Relaxed structures: ScRh2Si2

Films of ScRh2Si2 with (100) faces were cut to different thicknesses. Each has the bulk's composition, and bare surfaces. Indices refer to the conventional cell of the ordered crystal (I4/mmm). The in-plane lattice was held at the bulk's, and all atoms relaxed.

The (100) surface of ScRh2Si2 (I4/mmm), 3.9 Å film, relaxed in r2SCAN (VASP):
10
Lattice="9.7677 0 0 0 3.9725 0 0 0 14.9739" pbc="T T F"
Si 1.261 1.986 6.299
Si 8.507 1.986 6.299
Rh 2.41 0 6.55
Rh 7.358 0 6.55
Sc 4.884 1.986 7.174
Sc 0 0 7.8
Rh 2.474 1.986 8.424
Rh 7.294 1.986 8.424
Si 3.623 0 8.674
Si 6.145 0 8.674

The (100) surface of ScRh2Si2 (I4/mmm), 3.9 Å film, relaxed in PBEsol (GPAW):
10
Lattice="9.7665 0 0 0 3.9547 0 0 0 14.9739" pbc="T T F"
Si 1.256 1.977 6.293
Si 8.511 1.977 6.293
Rh 2.427 0 6.551
Rh 7.339 0 6.551
Sc 4.883 1.977 7.18
Sc 0 0 7.794
Rh 2.456 1.977 8.423
Rh 7.31 1.977 8.423
Si 3.627 0 8.681
Si 6.139 0 8.681

The (100) surface of ScRh2Si2 (I4/mmm), 3.9 Å film, relaxed in LDA (SIESTA):
10
Lattice="9.7053 0 0 0 3.924 0 0 0 14.9739" pbc="T T F"
Si 1.252 1.962 6.267
Si 8.453 1.962 6.267
Rh 2.43 0 6.562
Rh 7.275 0 6.562
Sc 4.853 1.962 7.196
Sc 0 0 7.778
Rh 2.423 1.962 8.412
Rh 7.283 1.962 8.412
Si 3.601 0 8.707
Si 6.104 0 8.707

The (100) surface of ScRh2Si2 (I4/mmm), 5.9 Å film, relaxed in r2SCAN (VASP):
15
Lattice="9.7677 0 0 0 3.9725 0 0 0 16.9477" pbc="T T F"
Si 1.202 1.986 6.409
Si 8.566 1.986 6.409
Rh 2.411 0 6.529
Rh 7.357 0 6.529
Sc 4.884 1.986 6.791
Sc 0 0 8.474
Si 3.684 0 8.474
Si 6.084 0 8.474
Rh 2.415 1.986 8.474
Rh 7.353 1.986 8.474
Sc 4.884 1.986 10.157
Rh 2.411 0 10.419
Rh 7.357 0 10.419
Si 1.202 1.986 10.538
Si 8.566 1.986 10.538

The (100) surface of ScRh2Si2 (I4/mmm), 5.9 Å film, relaxed in PBEsol (GPAW):
15
Lattice="9.7665 0 0 0 3.9547 0 0 0 16.9477" pbc="T T F"
Si 1.199 1.977 6.407
Si 8.568 1.977 6.407
Rh 2.418 0 6.528
Rh 7.348 0 6.528
Sc 4.883 1.977 6.807
Sc 0 0 8.474
Si 3.69 0 8.474
Si 6.076 0 8.474
Rh 2.407 1.977 8.474
Rh 7.359 1.977 8.474
Sc 4.883 1.977 10.141
Rh 2.418 0 10.419
Rh 7.348 0 10.419
Si 1.199 1.977 10.541
Si 8.568 1.977 10.541

The (100) surface of ScRh2Si2 (I4/mmm), 5.9 Å film, relaxed in LDA (SIESTA):
15
Lattice="9.7053 0 0 0 3.924 0 0 0 16.9477" pbc="T T F"
Si 1.192 1.962 6.4
Si 8.513 1.962 6.4
Rh 2.418 0 6.542
Rh 7.287 0 6.542
Sc 4.853 1.962 6.812
Sc 0 0 8.474
Si 3.673 0 8.474
Si 6.032 0 8.474
Rh 2.382 1.962 8.474
Rh 7.324 1.962 8.474
Sc 4.853 1.962 10.136
Rh 2.418 0 10.406
Rh 7.287 0 10.406
Si 1.192 1.962 10.548
Si 8.513 1.962 10.548

The (100) surface of ScRh2Si2 (I4/mmm), 7.9 Å film, relaxed in r2SCAN (VASP):
20
Lattice="9.7677 0 0 0 3.9725 0 0 0 18.9216" pbc="T T F"
Si 1.217 1.986 6.393
Si 8.551 1.986 6.393
Rh 2.398 0 6.525
Rh 7.369 0 6.525
Sc 4.884 1.986 6.851
Sc 0 0 8.34
Si 3.7 0 8.472
Si 6.068 0 8.472
Rh 2.437 1.986 8.466
Rh 7.331 1.986 8.466
Si 1.184 1.986 10.45
Si 8.583 1.986 10.45
Rh 2.447 0 10.455
Rh 7.32 0 10.455
Sc 4.884 1.986 10.581
Sc 0 0 12.071
Rh 2.485 1.986 12.397
Rh 7.282 1.986 12.397
Si 3.667 0 12.529
Si 6.101 0 12.529

The (100) surface of ScRh2Si2 (I4/mmm), 7.9 Å film, relaxed in PBEsol (GPAW):
20
Lattice="9.7665 0 0 0 3.9547 0 0 0 18.9216" pbc="T T F"
Si 1.212 1.977 6.398
Si 8.555 1.977 6.398
Rh 2.407 0 6.529
Rh 7.359 0 6.529
Sc 4.883 1.977 6.87
Sc 0 0 8.353
Si 3.706 0 8.481
Si 6.06 0 8.481
Rh 2.436 1.977 8.467
Rh 7.331 1.977 8.467
Si 1.177 1.977 10.441
Si 8.589 1.977 10.441
Rh 2.448 0 10.455
Rh 7.319 0 10.455
Sc 4.883 1.977 10.569
Sc 0 0 12.051
Rh 2.476 1.977 12.392
Rh 7.29 1.977 12.392
Si 3.671 0 12.523
Si 6.095 0 12.523

The (100) surface of ScRh2Si2 (I4/mmm), 7.9 Å film, relaxed in LDA (SIESTA):
20
Lattice="9.7053 0 0 0 3.924 0 0 0 18.9216" pbc="T T F"
Si 1.206 1.962 6.4
Si 8.499 1.962 6.4
Rh 2.408 0 6.552
Rh 7.297 0 6.552
Sc 4.853 1.962 6.883
Sc 0 0 8.367
Si 3.689 0 8.494
Si 6.017 0 8.494
Rh 2.417 1.962 8.472
Rh 7.289 1.962 8.472
Si 1.164 1.962 10.427
Si 8.541 1.962 10.427
Rh 2.436 0 10.45
Rh 7.269 0 10.45
Sc 4.853 1.962 10.554
Sc 0 0 12.038
Rh 2.444 1.962 12.37
Rh 7.261 1.962 12.37
Si 3.647 0 12.522
Si 6.058 0 12.522
